Relaxed structures from a DFT study of interstitial N at the coincidence interface of B20 CoSi(001) with O-terminated α-quartz SiO2(0001)

They can include metastable forms and reference structures, such as a clean host or a free molecule. Learned potentials proposed many of the starting structures, and made any amorphous part.

A slab (Co81NO84Si116, net moment 18.2 μB), relaxed in r2SCAN with the first 53 atoms held:
282
Lattice="8.7644 0 0 -4.3822 17.5288 0 0 0 35.24" pbc="T T F"
Si 1.779 1.91 15.223
Si 1.935 6.838 15.227
Si 5.923 9.866 15.174
Si 1.665 12.05 15.224
Si -2.712 14.77 15.237
Si 5.79 0.029 15.268
Si 5.902 5.007 15.296
O 5.599 11.293 15.894
O 2.257 5.487 15.989
O 2.32 0.68 16.086
O -2.026 13.551 16.119
O 5.605 1.396 16.151
O 0.958 2.953 16.174
O -3.425 15.816 16.23
O 1.158 16.252 16.186
O 5.63 6.295 16.271
O 6.083 8.739 16.335
O 1.351 13.187 16.349
O 1.503 8 16.36
O 1.635 10.843 16.373
O 6.093 3.86 16.478
Si -2.283 12.115 17.011
Si 5.41 2.585 17.376
Si 5.689 7.503 17.513
Co 2.191 9.478 17.699
Si 1.246 11.928 17.727
Si 1.324 3.064 17.773
Si 1.353 16.142 17.834
Si -3.097 16.15 17.826
Co 2.169 0.791 17.932
Co 6.529 5.221 17.875
Co 2.159 5.287 17.875
Si 1.224 7.343 17.906
Co -2.199 9.685 18.043
Co 2.145 14.01 18.05
Co 6.538 0.801 18.093
Co -2.212 14.024 18.121
Si -0.047 0.686 18.599
Si -0.047 5.081 18.567
Si -0.059 9.455 18.641
Si 4.325 13.792 18.649
Co 3.506 2.916 18.703
Si 4.292 5.077 18.677
Si 4.324 9.534 18.676
Co -0.844 11.763 18.687
Si 4.316 0.619 18.761
Co 7.871 2.94 18.836
Co -0.959 7.318 18.767
Co 3.523 7.393 18.766
Si -0.055 13.936 18.759
Co 3.342 11.687 18.855
Co -0.933 16.084 18.909
Co 3.48 16.097 18.883
O 3.844 3.49 6.536
O -0.764 5.778 6.505
O 3.691 8.128 6.606
O -0.445 11.122 6.556
O -0.406 16.076 6.569
O 7.139 1.265 6.729
O 3.52 12.844 6.782
O 1.089 4.453 7.737
O 6.396 2.261 7.751
O 1.152 9.535 7.779
O 1.088 14.437 7.925
O 2.409 15.051 7.932
O 2.387 5.026 8.044
Si -0.182 5.532 7.991
Si 3.531 3.783 8.1
Si 3.533 8.797 8.068
O 2.458 10.095 8.082
Si -0.071 10.658 8.054
Si 3.469 13.753 8.111
Si -0.095 15.62 8.082
Si 7.65 1.361 8.265
O 4.857 14.466 8.527
O 0.301 1.997 8.612
O 4.868 9.465 8.673
O 0.431 6.809 8.761
O -1.312 9.948 8.796
O -1.331 14.913 8.837
O 2.894 2.529 8.91
O 4.758 4.417 8.934
O 7.415 4.904 8.918
O 0.471 11.811 9.043
O 0.449 16.805 9.04
O 3.004 7.637 9.068
O 7.362 0.179 9.311
O 2.986 12.824 9.345
Si 6.146 9.567 9.645
Si -2.711 14.603 9.597
Si 1.507 2.208 9.67
Si 6.117 4.527 9.793
Si 1.616 7.204 9.771
Si 1.659 12.229 10.037
Si 1.663 17.112 10.046
O 6.438 8.16 10.39
O -2.511 13.238 10.443
O 1.638 0.862 10.531
O 6.431 3.11 10.527
O 1.105 8.472 10.634
O -3.09 15.774 10.642
O 1.169 3.432 10.668
O 1.903 5.992 10.8
O 5.816 10.665 10.792
O 2.119 15.777 10.827
O 5.872 5.645 10.943
O 2.12 10.944 10.904
O 5.526 0.693 11.107
O 1.066 13.346 11.058
Si -2.834 12.094 11.517
Si -2.982 17.129 11.492
Si 1.475 4.683 11.625
Si 6.089 7.117 11.56
Si 1.509 9.653 11.632
Si 5.981 2.114 11.721
Si 1.546 14.668 11.844
O 4.736 7.596 12.312
O 4.556 12.426 12.312
O 0.131 10.047 12.374
O 4.413 17.273 12.368
O 4.737 2.747 12.519
O 0.106 4.939 12.453
O -1.688 17.076 12.457
O 2.695 4.409 12.643
O -1.653 12.007 12.64
O 0.277 15.271 12.625
O 7.241 1.889 12.715
O -1.481 7.051 12.667
O 2.621 9.183 12.697
O 2.723 14.287 12.888
Si 8.183 0.792 13.448
Si 3.841 8.4 13.371
Si -0.636 11.01 13.387
Si -0.648 16.325 13.415
Si 3.781 3.594 13.49
Si -0.537 6.008 13.468
Si 3.834 13.281 13.466
O 0.699 1.52 14.086
O 0.284 17.456 14.11
O 0.655 6.791 14.223
O 4.75 9.492 14.163
O 0.442 11.906 14.204
O 4.72 4.652 14.303
O 4.942 14.136 14.267
O -1.427 10.051 14.434
O 3.053 2.633 14.541
O 3.241 7.378 14.455
O 3.068 12.245 14.478
O -1.495 15.453 14.476
O 7.267 0.054 14.585
O 7.304 5.21 14.55
Co 1.251 2.034 20.022
Si 6.475 4.25 20.006
Si 2.147 4.278 20.016
Co 5.619 6.396 20.034
Si 2.137 8.649 20.031
Co 1.224 10.751 19.996
Co 5.62 2.051 20.082
Co 1.254 6.405 20.056
Si 6.482 8.628 20.07
Co 5.625 10.805 20.119
Si -2.286 12.989 20.099
Si 2.11 13.036 20.117
Co -3.168 15.18 20.122
Si -2.281 17.412 20.115
Si 2.13 17.413 20.124
Co 1.239 15.189 20.17
Si 3.476 2.075 20.882
Si 7.874 2.071 20.899
Co 4.372 4.196 20.944
Si -0.893 6.44 20.86
Si 3.492 6.449 20.877
Si -0.912 10.829 20.864
Si 3.489 10.824 20.917
Si 3.488 15.204 20.945
Co 0.022 4.19 20.965
Co 0.009 8.586 20.969
Co 4.386 8.582 20.979
Co 0.01 12.945 21.002
Co 4.363 12.95 21.038
Si -0.915 15.202 20.968
Co 0.009 17.351 21.04
Co 4.374 17.356 21.032
Co 2.162 0.758 22.246
Co 2.177 5.115 22.215
Co 6.564 5.114 22.181
Co -2.21 9.499 22.232
Co 2.181 9.521 22.217
Co 6.571 0.762 22.262
Si 1.308 2.883 22.297
Si 5.667 2.893 22.282
Si 1.31 7.249 22.27
Si 5.694 7.25 22.28
Si 1.294 11.634 22.317
Si 5.702 11.64 22.338
Co -2.218 13.877 22.271
Co 2.194 13.886 22.288
Si -3.094 16.02 22.344
Si 1.292 16.032 22.373
Co 7.787 2.957 23.149
Si -0.076 5.083 23.086
Si 4.31 5.068 23.091
Co -0.939 7.312 23.132
Co 3.452 7.3 23.134
Si 4.33 9.449 23.125
Si -0.088 9.469 23.104
Si -0.072 13.84 23.135
Si -0.077 0.699 23.163
Si 4.267 0.691 23.166
Co 3.436 2.933 23.165
Co -0.93 11.678 23.181
Co 3.421 11.707 23.197
Si 4.33 13.83 23.177
Co -0.972 16.103 23.182
Co 3.419 16.081 23.199
Co 1.235 2.032 24.445
Co 5.593 2.013 24.394
Co 1.243 6.371 24.409
Co 5.633 6.371 24.414
Si 2.157 8.602 24.441
Co 1.287 10.724 24.425
Si 2.114 4.234 24.493
Si 6.502 4.256 24.526
Si 6.527 8.616 24.512
Co 5.641 10.757 24.475
Co -3.148 15.148 24.497
Co 1.3 15.131 24.483
Si -2.236 12.988 24.572
Si -2.3 17.384 24.601
Si 2.099 17.372 24.616
Si 2.146 12.965 24.663
Si -0.93 15.152 25.199
Si 3.461 2.068 25.34
Si 7.871 2.087 25.29
Co -0.02 4.222 25.339
Co 4.367 4.215 25.339
Si 3.521 6.433 25.313
Si -0.874 6.453 25.314
Co 4.404 8.536 25.342
Co 0.003 8.598 25.291
Co -0.038 13.038 25.324
Co 4.302 17.4 25.349
Si 3.521 10.822 25.362
Si -0.778 10.865 25.444
Co 4.408 12.941 25.417
Si 3.509 15.132 25.36
Co -0.042 17.358 25.435
Co 2.252 9.429 26.546
Co 6.417 1.015 26.592
Co 2.162 5.148 26.58
Co 6.554 5.194 26.617
Si 1.313 7.332 26.614
Co -2.16 9.502 26.616
Co 2.096 0.789 26.688
Co 1.166 11.502 26.846
Co -2.157 13.877 26.775
Si 1.228 2.947 26.894
Si 5.669 7.288 26.948
Si 5.754 11.588 26.934
Co 2.201 13.743 26.868
Co 2.322 16.279 26.888
Si 5.604 3.082 27.012
Co 0.256 15.218 27.073
Co -3.856 15.799 27.197
Si -1.662 16.272 27.355
Si 8.572 0.759 27.496
Si 4.307 0.881 27.488
Co 3.404 3.013 27.475
Co 7.819 2.974 27.462
Si 4.293 5.159 27.53
Co -0.826 7.347 27.496
Co 3.415 7.292 27.491
Si 4.383 9.415 27.53
Si -0.029 9.5 27.526
Co 3.51 11.549 27.513
Si -0.086 5.069 27.593
Si -0.177 13.087 27.619
Si 4.475 13.58 27.681
N 3.695 16.795 28.312
Si 1.551 6.377 28.741
Si 1.964 10.391 28.735
Si 3.027 15.294 28.914

A slab (Co81NO84Si116, net moment 19 μB), relaxed in r2SCAN with the first 53 atoms held:
282
Lattice="8.7644 0 0 -4.3822 17.5288 0 0 0 35.24" pbc="T T F"
Si 1.779 1.91 15.223
Si 1.935 6.838 15.227
Si 5.923 9.866 15.174
Si 1.665 12.05 15.224
Si -2.712 14.77 15.237
Si 5.79 0.029 15.268
Si 5.902 5.007 15.296
O 5.599 11.293 15.894
O 2.257 5.487 15.989
O 2.32 0.68 16.086
O -2.026 13.551 16.119
O 5.605 1.396 16.151
O 0.958 2.953 16.174
O -3.425 15.816 16.23
O 1.158 16.252 16.186
O 5.63 6.295 16.271
O 6.083 8.739 16.335
O 1.351 13.187 16.349
O 1.503 8 16.36
O 1.635 10.843 16.373
O 6.093 3.86 16.478
Si -2.283 12.115 17.011
Si 5.41 2.585 17.376
Si 5.689 7.503 17.513
Co 2.191 9.478 17.699
Si 1.246 11.928 17.727
Si 1.324 3.064 17.773
Si 1.353 16.142 17.834
Si -3.097 16.15 17.826
Co 2.169 0.791 17.932
Co 6.529 5.221 17.875
Co 2.159 5.287 17.875
Si 1.224 7.343 17.906
Co -2.199 9.685 18.043
Co 2.145 14.01 18.05
Co 6.538 0.801 18.093
Co -2.212 14.024 18.121
Si -0.047 0.686 18.599
Si -0.047 5.081 18.567
Si -0.059 9.455 18.641
Si 4.325 13.792 18.649
Co 3.506 2.916 18.703
Si 4.292 5.077 18.677
Si 4.324 9.534 18.676
Co -0.844 11.763 18.687
Si 4.316 0.619 18.761
Co 7.871 2.94 18.836
Co -0.959 7.318 18.767
Co 3.523 7.393 18.766
Si -0.055 13.936 18.759
Co 3.342 11.687 18.855
Co -0.933 16.084 18.909
Co 3.48 16.097 18.883
O 3.849 3.492 6.538
O -0.759 5.77 6.503
O 3.682 8.125 6.609
O -0.446 11.124 6.559
O -0.421 16.076 6.575
O 7.138 1.267 6.731
O 3.528 12.845 6.787
O 1.089 4.449 7.75
O 6.395 2.262 7.755
O 1.15 9.537 7.787
O 1.085 14.437 7.93
O 2.406 15.049 7.93
O 2.389 5.028 8.036
Si -0.182 5.532 7.991
Si 3.533 3.785 8.1
Si 3.53 8.799 8.069
O 2.457 10.098 8.081
Si -0.073 10.661 8.058
Si 3.47 13.755 8.116
Si -0.098 15.621 8.086
Si 7.651 1.362 8.267
O 4.855 14.471 8.534
O 0.3 2 8.613
O 4.868 9.465 8.67
O 0.431 6.813 8.754
O -1.313 9.951 8.803
O -1.332 14.918 8.848
O 2.894 2.533 8.912
O 4.758 4.418 8.937
O 7.416 4.907 8.921
O 0.468 11.816 9.044
O 0.455 16.806 9.038
O 3.003 7.641 9.073
O 7.365 0.178 9.311
O 2.985 12.825 9.349
Si 6.143 9.566 9.646
Si -2.712 14.6 9.605
Si 1.509 2.203 9.671
Si 6.117 4.527 9.795
Si 1.614 7.202 9.77
Si 1.658 12.229 10.039
Si 1.666 17.111 10.047
O 6.434 8.156 10.387
O -2.512 13.227 10.438
O 1.642 0.847 10.516
O 6.432 3.109 10.527
O 1.101 8.463 10.642
O 1.172 3.415 10.684
O -3.09 15.76 10.661
O 1.899 5.98 10.787
O 5.809 10.659 10.798
O 2.122 15.774 10.826
O 5.872 5.643 10.948
O 2.117 10.939 10.899
O 5.53 0.692 11.109
O 1.068 13.343 11.064
Si -2.837 12.09 11.518
Si -2.984 17.127 11.494
Si 1.473 4.678 11.626
Si 6.087 7.116 11.56
Si 1.507 9.65 11.633
Si 5.979 2.115 11.722
Si 1.545 14.669 11.845
O 4.735 7.596 12.312
O 4.552 12.43 12.31
O 0.13 10.048 12.374
O 4.408 17.282 12.363
O 4.731 2.749 12.512
O 0.103 4.94 12.451
O -1.694 17.083 12.464
O 2.694 4.417 12.647
O -1.657 12.006 12.642
O 0.273 15.276 12.618
O 7.236 1.895 12.722
O -1.482 7.054 12.668
O 2.62 9.184 12.699
O 2.719 14.29 12.894
Si 8.18 0.795 13.448
Si 3.84 8.401 13.371
Si -0.637 11.011 13.388
Si -0.65 16.327 13.415
Si 3.779 3.596 13.489
Si -0.538 6.01 13.468
Si 3.832 13.282 13.467
O 0.698 1.521 14.087
O 0.284 17.457 14.11
O 0.656 6.791 14.222
O 4.751 9.492 14.162
O 0.442 11.906 14.204
O 4.721 4.651 14.303
O 4.941 14.137 14.267
O -1.427 10.051 14.435
O 3.052 2.633 14.538
O 3.242 7.379 14.457
O 3.068 12.245 14.478
O -1.494 15.452 14.475
O 7.267 0.054 14.585
O 7.303 5.211 14.551
Co 1.258 2.045 20.009
Si 6.479 4.249 20.006
Si 2.15 4.277 20.014
Co 5.619 6.394 20.038
Si 2.135 8.649 20.03
Co 1.218 10.751 19.996
Co 5.628 2.053 20.078
Co 1.252 6.404 20.057
Si 6.477 8.627 20.07
Co 5.618 10.806 20.119
Si -2.291 12.989 20.099
Si 2.105 13.035 20.116
Co -3.169 15.178 20.124
Si -2.282 17.416 20.115
Si 2.136 17.412 20.125
Co 1.237 15.187 20.169
Si 3.477 2.073 20.876
Si 7.888 2.065 20.895
Co 4.378 4.195 20.948
Si -0.893 6.441 20.863
Si 3.493 6.45 20.878
Si -0.921 10.829 20.864
Si 3.482 10.825 20.917
Si 3.487 15.207 20.95
Co 0.027 4.193 20.966
Co 0.006 8.583 20.968
Co 4.38 8.581 20.981
Co 0 12.945 21
Co 4.357 12.953 21.042
Si -0.918 15.205 20.975
Co 4.376 17.347 21.029
Co 0.015 17.351 21.033
Co 2.166 0.756 22.247
Co 2.181 5.121 22.211
Co 6.574 5.112 22.184
Co -2.221 9.496 22.23
Co 2.17 9.522 22.216
Co 6.589 0.76 22.264
Si 1.322 2.883 22.284
Si 5.684 2.89 22.28
Si 1.305 7.25 22.275
Si 5.691 7.25 22.286
Si 1.277 11.636 22.314
Si 5.685 11.64 22.341
Co -2.236 13.879 22.275
Co 2.188 13.885 22.279
Si -3.09 16.018 22.355
Si 1.297 16.032 22.362
Si 4.284 0.703 23.133
Co 3.452 2.944 23.148
Co 7.81 2.954 23.149
Si -0.066 5.082 23.091
Si 4.319 5.075 23.09
Co -0.945 7.311 23.142
Co 3.446 7.301 23.139
Si 4.319 9.447 23.125
Si -0.102 9.466 23.102
Si -0.109 13.835 23.14
Si -0.052 0.686 23.162
Co -0.953 11.675 23.181
Co 3.404 11.704 23.191
Si 4.303 13.841 23.19
Co -0.966 16.067 23.203
Co 3.424 16.082 23.232
Co 1.245 2.034 24.437
Co 5.645 2.016 24.398
Co 1.246 6.37 24.416
Co 5.64 6.368 24.423
Si 2.143 8.609 24.448
Co 1.258 10.729 24.418
Co 1.267 15.115 24.437
Si 2.134 4.238 24.49
Si 6.528 4.253 24.528
Si 6.511 8.619 24.523
Co 5.617 10.757 24.476
Co -3.186 15.155 24.51
Si -2.274 17.393 24.532
Si -2.267 13.01 24.564
Si 2.118 12.969 24.627
Si 2.138 17.373 24.599
Si 3.509 2.081 25.303
Si 7.906 2.074 25.299
Co 0.007 4.213 25.349
Co 4.398 4.216 25.334
Si -0.872 6.442 25.32
Si 3.525 6.43 25.317
Co 4.38 8.548 25.349
Co -0.014 8.598 25.296
Co -0.066 13.006 25.307
Co -0.042 17.393 25.301
Si -0.821 10.85 25.422
Si 3.494 10.823 25.35
Co 4.36 12.963 25.404
Si -0.839 15.211 25.388
Co 4.39 17.332 25.404
Si 3.454 15.217 25.531
Co 2.19 0.788 26.595
Co 6.548 0.907 26.61
Co 2.18 5.134 26.588
Co 6.565 5.175 26.624
Si 1.303 7.332 26.617
Co -2.198 9.524 26.634
Co 2.183 9.472 26.552
Co -2.276 13.943 26.687
Co 1.51 16.226 26.726
Co 2.149 13.783 26.804
Si 1.283 2.902 26.894
Si 5.657 7.281 26.942
Co 1.064 11.587 26.883
Si 5.693 11.634 26.901
Si 5.662 2.994 26.951
Si -3.066 16.158 27.191
Si 4.346 0.783 27.438
Si -0.067 0.787 27.542
Co 3.474 2.973 27.454
Co 7.862 2.956 27.475
Si 4.317 5.136 27.523
Co -0.843 7.338 27.495
Co 3.405 7.295 27.485
Si 4.331 9.436 27.524
Si -0.068 9.497 27.534
Co 3.424 11.564 27.479
Si -0.207 13.571 27.494
Co -0.751 16.078 27.543
Si -0.072 5.058 27.595
Si 4.402 13.606 27.646
Co 3.387 15.538 28.184
N -4.128 16.849 28.467
Si 1.562 6.369 28.74
Si 1.911 10.417 28.736
Si 1.204 15.068 28.661

A slab (Co81NO84Si116, net moment 18.1 μB), relaxed in r2SCAN with the first 53 atoms held:
282
Lattice="8.7644 0 0 -4.3822 17.5288 0 0 0 35.24" pbc="T T F"
Si 1.779 1.91 15.223
Si 1.935 6.838 15.227
Si 5.923 9.866 15.174
Si 1.665 12.05 15.224
Si -2.712 14.77 15.237
Si 5.79 0.029 15.268
Si 5.902 5.007 15.296
O 5.599 11.293 15.894
O 2.257 5.487 15.989
O 2.32 0.68 16.086
O -2.026 13.551 16.119
O 5.605 1.396 16.151
O 0.958 2.953 16.174
O -3.425 15.816 16.23
O 1.158 16.252 16.186
O 5.63 6.295 16.271
O 6.083 8.739 16.335
O 1.351 13.187 16.349
O 1.503 8 16.36
O 1.635 10.843 16.373
O 6.093 3.86 16.478
Si -2.283 12.115 17.011
Si 5.41 2.585 17.376
Si 5.689 7.503 17.513
Co 2.191 9.478 17.699
Si 1.246 11.928 17.727
Si 1.324 3.064 17.773
Si 1.353 16.142 17.834
Si -3.097 16.15 17.826
Co 2.169 0.791 17.932
Co 6.529 5.221 17.875
Co 2.159 5.287 17.875
Si 1.224 7.343 17.906
Co -2.199 9.685 18.043
Co 2.145 14.01 18.05
Co 6.538 0.801 18.093
Co -2.212 14.024 18.121
Si -0.047 0.686 18.599
Si -0.047 5.081 18.567
Si -0.059 9.455 18.641
Si 4.325 13.792 18.649
Co 3.506 2.916 18.703
Si 4.292 5.077 18.677
Si 4.324 9.534 18.676
Co -0.844 11.763 18.687
Si 4.316 0.619 18.761
Co 7.871 2.94 18.836
Co -0.959 7.318 18.767
Co 3.523 7.393 18.766
Si -0.055 13.936 18.759
Co 3.342 11.687 18.855
Co -0.933 16.084 18.909
Co 3.48 16.097 18.883
O 3.844 3.493 6.536
O -0.764 5.771 6.503
O 3.689 8.12 6.609
O -0.443 11.121 6.559
O -0.391 16.162 6.6
O 7.131 1.282 6.722
O 3.475 12.939 6.714
O 6.384 2.269 7.749
O 1.08 4.446 7.748
O 1.14 9.523 7.781
O 2.359 15.03 7.894
O 2.38 5.022 8.039
Si -0.189 5.529 7.992
O 1.042 14.417 8.006
Si 3.524 3.779 8.1
Si 3.524 8.789 8.07
O 2.446 10.085 8.075
Si -0.08 10.649 8.057
Si 3.443 13.758 8.102
Si -0.116 15.634 8.095
Si 7.635 1.363 8.261
O 4.83 14.46 8.537
O 0.284 1.996 8.619
O 4.853 9.466 8.68
O 0.423 6.808 8.759
O -1.326 9.936 8.788
O -1.36 14.91 8.822
O 2.882 2.524 8.904
O 4.749 4.409 8.941
O 7.405 4.905 8.919
O 2.999 7.63 9.072
O 0.456 11.793 9.057
O 0.417 16.811 9.069
O 7.341 0.171 9.294
O 2.976 12.816 9.331
Si 6.136 9.559 9.646
Si -2.729 14.595 9.597
Si 1.499 2.198 9.669
Si 6.11 4.521 9.795
Si 1.608 7.198 9.772
Si 1.655 12.223 10.035
Si 1.652 17.111 10.052
O 6.429 8.148 10.384
O -2.521 13.222 10.431
O 1.634 0.843 10.516
O 6.43 3.104 10.526
O 1.099 8.466 10.638
O 1.169 3.414 10.68
O -3.097 15.756 10.657
O 1.891 5.981 10.794
O 5.818 10.653 10.8
O 2.118 15.769 10.816
O 5.866 5.636 10.949
O 2.125 10.938 10.899
O 5.536 0.689 11.124
O 1.069 13.336 11.063
Si -2.835 12.088 11.516
Si -2.986 17.12 11.492
Si 1.472 4.673 11.627
Si 6.087 7.11 11.56
Si 1.51 9.65 11.631
Si 5.985 2.115 11.728
Si 1.546 14.664 11.84
O 4.739 7.591 12.318
O 4.556 12.424 12.312
O 0.135 10.049 12.375
O 4.408 17.276 12.366
O 4.739 2.748 12.522
O 0.106 4.93 12.458
O -1.691 17.075 12.457
O 2.697 4.41 12.642
O -1.652 12.008 12.637
O 0.278 15.272 12.621
O 7.245 1.897 12.723
O -1.477 7.047 12.661
O 2.623 9.178 12.694
O 2.725 14.288 12.885
Si 8.183 0.793 13.449
Si 3.842 8.399 13.372
Si -0.636 11.011 13.386
Si -0.648 16.324 13.413
Si 3.781 3.596 13.491
Si -0.535 6.006 13.468
Si 3.834 13.281 13.465
O 0.702 1.518 14.086
O 0.284 17.455 14.11
O 0.656 6.79 14.222
O 4.749 9.492 14.164
O 0.44 11.907 14.206
O 4.719 4.654 14.304
O 4.942 14.136 14.267
O -1.429 10.052 14.431
O 3.053 2.635 14.541
O 3.242 7.378 14.458
O 3.067 12.246 14.476
O -1.494 15.451 14.474
O 7.267 0.054 14.585
O 7.303 5.211 14.551
Co 1.251 2.036 20.02
Si 2.145 4.28 20.015
Si 6.474 4.252 20.005
Co 5.617 6.398 20.038
Si 2.137 8.649 20.035
Co 1.223 10.748 19.998
Co 5.619 2.053 20.08
Co 1.254 6.409 20.057
Si 6.481 8.627 20.074
Co 5.627 10.802 20.124
Si -2.285 12.986 20.098
Si 2.11 13.033 20.116
Co -3.165 15.18 20.118
Si -2.279 17.414 20.111
Si 2.131 17.414 20.122
Co 1.241 15.189 20.167
Si 3.475 2.076 20.88
Si 7.873 2.072 20.896
Co 4.37 4.199 20.944
Si -0.895 6.443 20.862
Si 3.489 6.451 20.881
Si -0.911 10.828 20.868
Si 3.487 10.82 20.918
Si 3.492 15.203 20.943
Co 0.019 4.193 20.961
Co 0.008 8.589 20.975
Co 4.382 8.583 20.985
Co 0.012 12.941 21.004
Co 4.365 12.946 21.035
Si -0.912 15.201 20.965
Co 0.009 17.352 21.037
Co 4.378 17.358 21.024
Co 2.163 0.761 22.244
Co 2.171 5.117 22.214
Co 6.556 5.116 22.18
Co -2.209 9.498 22.24
Co 2.177 9.519 22.232
Co 6.567 0.765 22.26
Si 1.303 2.884 22.293
Si 5.66 2.893 22.281
Si 1.308 7.253 22.274
Si 5.688 7.252 22.287
Si 1.291 11.628 22.327
Si 5.706 11.642 22.343
Co -2.207 13.875 22.269
Co 2.194 13.88 22.278
Si -3.088 16.021 22.333
Si 1.299 16.031 22.363
Co 7.783 2.957 23.141
Si -0.081 5.089 23.078
Si 4.305 5.075 23.089
Co -0.944 7.318 23.132
Co 3.446 7.306 23.146
Si -0.084 9.47 23.116
Si 4.328 9.45 23.14
Si -0.067 13.838 23.138
Si -0.077 0.697 23.151
Si 4.269 0.693 23.161
Co 3.432 2.931 23.16
Co -0.921 11.679 23.195
Co 3.42 11.697 23.188
Si 4.332 13.837 23.162
Co -0.967 16.103 23.179
Co 3.427 16.075 23.187
Co 1.229 2.023 24.443
Co 5.593 2.015 24.4
Co 1.233 6.38 24.413
Co 5.625 6.382 24.43
Si 2.104 4.233 24.48
Si 6.49 4.26 24.508
Si 2.155 8.602 24.464
Si 6.521 8.627 24.518
Co 1.289 10.722 24.461
Co 5.639 10.767 24.475
Co 1.299 15.135 24.463
Co -3.135 15.164 24.476
Si -2.219 13.005 24.567
Si 2.154 12.974 24.613
Si -2.294 17.382 24.6
Si 2.1 17.391 24.576
Si -0.904 15.16 25.206
Si 3.46 2.063 25.332
Si 7.863 2.1 25.278
Co -0.027 4.236 25.322
Co 4.353 4.212 25.331
Si 3.508 6.434 25.319
Si -0.897 6.457 25.304
Co -0.016 8.611 25.318
Co -0.001 13.014 25.344
Co 4.296 17.392 25.338
Co 4.404 8.555 25.399
Si 3.506 10.849 25.365
Si -0.792 10.874 25.447
Co 4.422 12.979 25.363
Si 3.534 15.136 25.385
Co -0.033 17.354 25.434
Co 6.456 1.002 26.614
Co 2.148 5.129 26.58
Co 6.53 5.181 26.608
Si 1.25 7.276 26.606
Co 2.281 9.374 26.587
Co -2.168 9.519 26.639
Co 2.122 0.789 26.689
Co 2.145 13.748 26.805
Co -2.156 13.957 26.764
Co 2.219 16.297 26.77
Si 1.224 2.941 26.884
Si 5.665 7.261 26.861
Si 5.809 11.729 26.92
Si 5.594 3.058 26.996
Co 1.15 11.414 27.004
Co 0.233 15.194 27.114
Co -3.902 16.065 27.32
Si -0.148 0.834 27.424
Co 7.804 2.986 27.427
Co 3.538 11.739 27.443
Si -1.634 16.297 27.389
Si 4.349 0.861 27.495
Co 3.406 2.987 27.467
Si 4.287 5.12 27.523
Co -0.846 7.354 27.52
Si -0.059 9.503 27.542
Si 4.533 9.713 27.458
Si -0.132 5.044 27.563
Co 3.298 7.198 27.559
Si -0.229 13.058 27.626
Si 4.449 13.762 27.572
N 3.308 8.866 28.4
Si 2.811 15.194 28.599
Si 1.453 6.303 28.755
Si 2.386 10.347 28.793
